Relaxed structures: R-3m RbLuSe2(0001) on P4/nmm LaOCl(001)

6 cells of RbLuSe2(0001) on 5 of LaOCl(001), with [11-20] along [100]; the film is strained by −0.3% and −4.0% in the plane and +1.4% along its normal. The learned potential PET-MAD placed the film on the substrate, for up to three pairs of terminations. DFT then relaxed up to 6 Å on each side of the interface, with the rest of the substrate held and the rest of the film rigid, and the same atoms of each slab alone.

The interface (30 Cl, 30 La, 18 Lu, 30 O, 18 Rb and 36 Se atoms), relaxed in r2SCAN+rVV10:
162
Lattice="4.0991 0 0 0 20.4956 0 0 0 60.48" pbc="T T F"
Cl 2.048 0.003 7.648
Cl 2.048 4.102 7.648
Cl 2.048 8.201 7.648
Cl 2.048 12.3 7.648
Cl 2.048 16.399 7.648
La 0.003 2.049 9.061
La 0.003 6.148 9.061
La 0.003 10.247 9.061
La 0.003 14.347 9.061
La 0.003 18.446 9.061
O 0.005 0.001 10.276
O 2.054 2.05 10.273
O 0.005 4.1 10.276
O 2.054 6.149 10.273
O 0.005 8.199 10.276
O 2.054 10.248 10.273
O 0.005 12.298 10.276
O 2.054 14.347 10.273
O 0.005 16.397 10.276
O 2.054 18.446 10.273
La 2.052 0.002 11.483
La 2.052 4.101 11.483
La 2.052 8.2 11.483
La 2.052 12.299 11.483
La 2.052 16.398 11.483
Cl 0 2.05 12.836
Cl 0 6.149 12.836
Cl 0 10.248 12.836
Cl 0 14.347 12.836
Cl 0 18.446 12.836
Cl 2.05 0 14.639
Cl 2.05 4.099 14.639
Cl 2.05 8.198 14.639
Cl 2.05 12.297 14.639
Cl 2.05 16.396 14.639
La 0 2.05 15.97
La 0 6.149 15.97
La 0 10.248 15.97
La 0 14.347 15.97
La 0 18.446 15.97
O 0 0 17.182
O 2.05 2.05 17.182
O 0 4.099 17.182
O 2.05 6.149 17.182
O 0 8.198 17.182
O 2.05 10.248 17.182
O 0 12.297 17.182
O 2.05 14.347 17.182
O 0 16.396 17.182
O 2.05 18.446 17.182
La 2.05 0 18.394
La 2.05 4.099 18.394
La 2.05 8.198 18.394
La 2.05 12.297 18.394
La 2.05 16.396 18.394
Cl 0 2.05 19.725
Cl 0 6.149 19.725
Cl 0 10.248 19.725
Cl 0 14.347 19.725
Cl 0 18.446 19.725
Cl 2.05 0 21.528
Cl 2.05 4.099 21.528
Cl 2.05 8.198 21.528
Cl 2.05 12.297 21.528
Cl 2.05 16.396 21.528
La 0 2.039 22.849
La 0 6.148 22.819
La 0 14.343 22.824
La 0 18.453 22.843
La 0 10.248 22.856
O 0 4.095 24.044
O 2.05 6.15 24.046
O 0.001 16.398 24.038
O 2.05 2.035 24.084
O 0 8.193 24.074
O 2.05 10.248 24.091
O 0 12.299 24.084
O 2.05 14.339 24.051
O 2.05 18.456 24.078
O 0 20.492 24.11
La 2.05 4.113 25.244
La 2.05 16.386 25.241
La 2.05 8.173 25.264
La 2.05 12.318 25.273
La 2.05 20.489 25.297
Cl 0 2.107 26.736
Cl 0.002 6.097 26.693
Cl 4.099 10.235 26.725
Cl 0.001 14.409 26.697
Cl 0.001 18.363 26.742
Rb 2.045 3.238 29.469
Rb 2.045 10.064 29.517
Rb 2.043 16.887 29.453
Se 4.094 2.125 31.633
Se 2.044 5.607 31.602
Se 2.044 12.433 31.618
Se 4.093 15.787 31.634
Se 2.044 19.263 31.586
Se 4.094 8.951 31.666
Lu 4.094 4.474 33.146
Lu 4.093 18.139 33.138
Lu 2.044 1.019 33.179
Lu 2.045 7.848 33.204
Lu 4.094 11.306 33.166
Lu 2.044 14.692 33.189
Se 2.044 3.338 34.719
Se 2.044 10.174 34.737
Se 4.093 13.59 34.749
Se 2.044 17.014 34.719
Se 4.094 20.413 34.737
Se 4.094 6.742 34.757
Rb 4.094 2.249 37.168
Rb 2.044 5.665 37.168
Rb 4.094 9.081 37.168
Rb 2.044 12.497 37.168
Rb 4.094 15.913 37.168
Rb 2.044 19.329 37.168
Se 2.043 1.097 39.612
Se 4.092 4.513 39.612
Se 2.043 7.929 39.612
Se 4.092 11.345 39.612
Se 2.043 14.761 39.612
Se 4.092 18.177 39.612
Lu 2.044 3.388 41.171
Lu 4.094 6.804 41.171
Lu 2.044 10.22 41.171
Lu 4.094 13.636 41.171
Lu 2.044 17.052 41.171
Lu 4.094 20.468 41.171
Se 4.095 2.261 42.729
Se 2.045 5.677 42.729
Se 4.095 9.093 42.729
Se 2.045 12.509 42.729
Se 4.095 15.925 42.729
Se 2.045 19.341 42.729
Rb 2.044 1.111 45.17
Rb 4.094 4.527 45.17
Rb 2.044 7.943 45.17
Rb 4.094 11.359 45.17
Rb 2.044 14.775 45.17
Rb 4.094 18.191 45.17
Se 4.091 0.012 47.557
Se 2.042 3.426 47.571
Se 4.091 6.844 47.557
Se 2.042 10.258 47.571
Se 4.091 13.676 47.557
Se 2.042 17.09 47.571
Lu 2.04 5.74 49.133
Lu 2.04 12.572 49.133
Lu 2.04 19.404 49.133
Lu 4.09 2.292 49.157
Lu 4.09 9.124 49.157
Lu 4.09 15.956 49.157
Se 2.044 1.163 50.723
Se 4.091 4.638 50.709
Se 2.044 7.995 50.723
Se 4.091 11.469 50.709
Se 2.044 14.826 50.723
Se 4.091 18.301 50.709
Rb 2.043 3.498 52.868
Rb 2.043 10.33 52.868
Rb 2.043 17.162 52.868

The strained slab of R-3m RbLuSe2(0001) alone (18 Lu, 18 Rb and 36 Se atoms), relaxed in r2SCAN+rVV10:
72
Lattice="4.0991 0 0 0 20.4956 0 0 0 38.4" pbc="T T F"
Rb 2.044 3.239 7.561
Rb 2.044 10.07 7.561
Rb 2.044 16.901 7.561
Se 2.045 5.606 9.635
Se 2.045 12.438 9.635
Se 2.045 19.27 9.635
Se 4.094 2.122 9.67
Se 4.094 8.954 9.671
Se 4.094 15.786 9.671
Lu 2.045 1.02 11.231
Lu 4.094 4.475 11.188
Lu 2.045 7.852 11.231
Lu 4.094 11.307 11.189
Lu 2.045 14.684 11.232
Lu 4.094 18.139 11.189
Se 2.045 3.342 12.753
Se 4.095 6.752 12.776
Se 2.045 10.174 12.754
Se 4.095 13.583 12.777
Se 2.045 17.006 12.754
Se 4.095 20.416 12.776
Rb 4.096 2.248 15.202
Rb 2.047 5.664 15.202
Rb 4.096 9.08 15.202
Rb 2.047 12.496 15.202
Rb 4.096 15.912 15.202
Rb 2.047 19.328 15.202
Se 2.045 1.096 17.646
Se 4.095 4.512 17.646
Se 2.045 7.928 17.646
Se 4.095 11.344 17.646
Se 2.045 14.76 17.646
Se 4.095 18.175 17.646
Lu 2.047 3.387 19.205
Lu 4.096 6.803 19.205
Lu 2.047 10.219 19.205
Lu 4.096 13.635 19.205
Lu 2.047 17.05 19.205
Lu 4.096 20.466 19.205
Se 4.097 2.26 20.763
Se 2.047 5.676 20.763
Se 4.097 9.091 20.763
Se 2.047 12.507 20.763
Se 4.097 15.923 20.763
Se 2.047 19.339 20.763
Rb 2.047 1.11 23.204
Rb 4.096 4.526 23.204
Rb 2.047 7.941 23.204
Rb 4.096 11.357 23.204
Rb 2.047 14.773 23.204
Rb 4.096 18.189 23.204
Se 4.093 0.011 25.591
Se 2.044 3.425 25.605
Se 4.093 6.843 25.591
Se 2.044 10.257 25.605
Se 4.093 13.675 25.591
Se 2.044 17.088 25.605
Lu 4.092 2.291 27.191
Lu 2.042 5.739 27.167
Lu 4.092 9.123 27.191
Lu 2.042 12.571 27.167
Lu 4.092 15.954 27.191
Lu 2.042 19.403 27.167
Se 4.093 4.636 28.742
Se 4.093 11.468 28.742
Se 4.093 18.3 28.742
Se 2.046 1.161 28.757
Se 2.046 7.993 28.757
Se 2.046 14.825 28.757
Rb 2.046 3.497 30.902
Rb 2.046 10.329 30.902
Rb 2.046 17.161 30.902
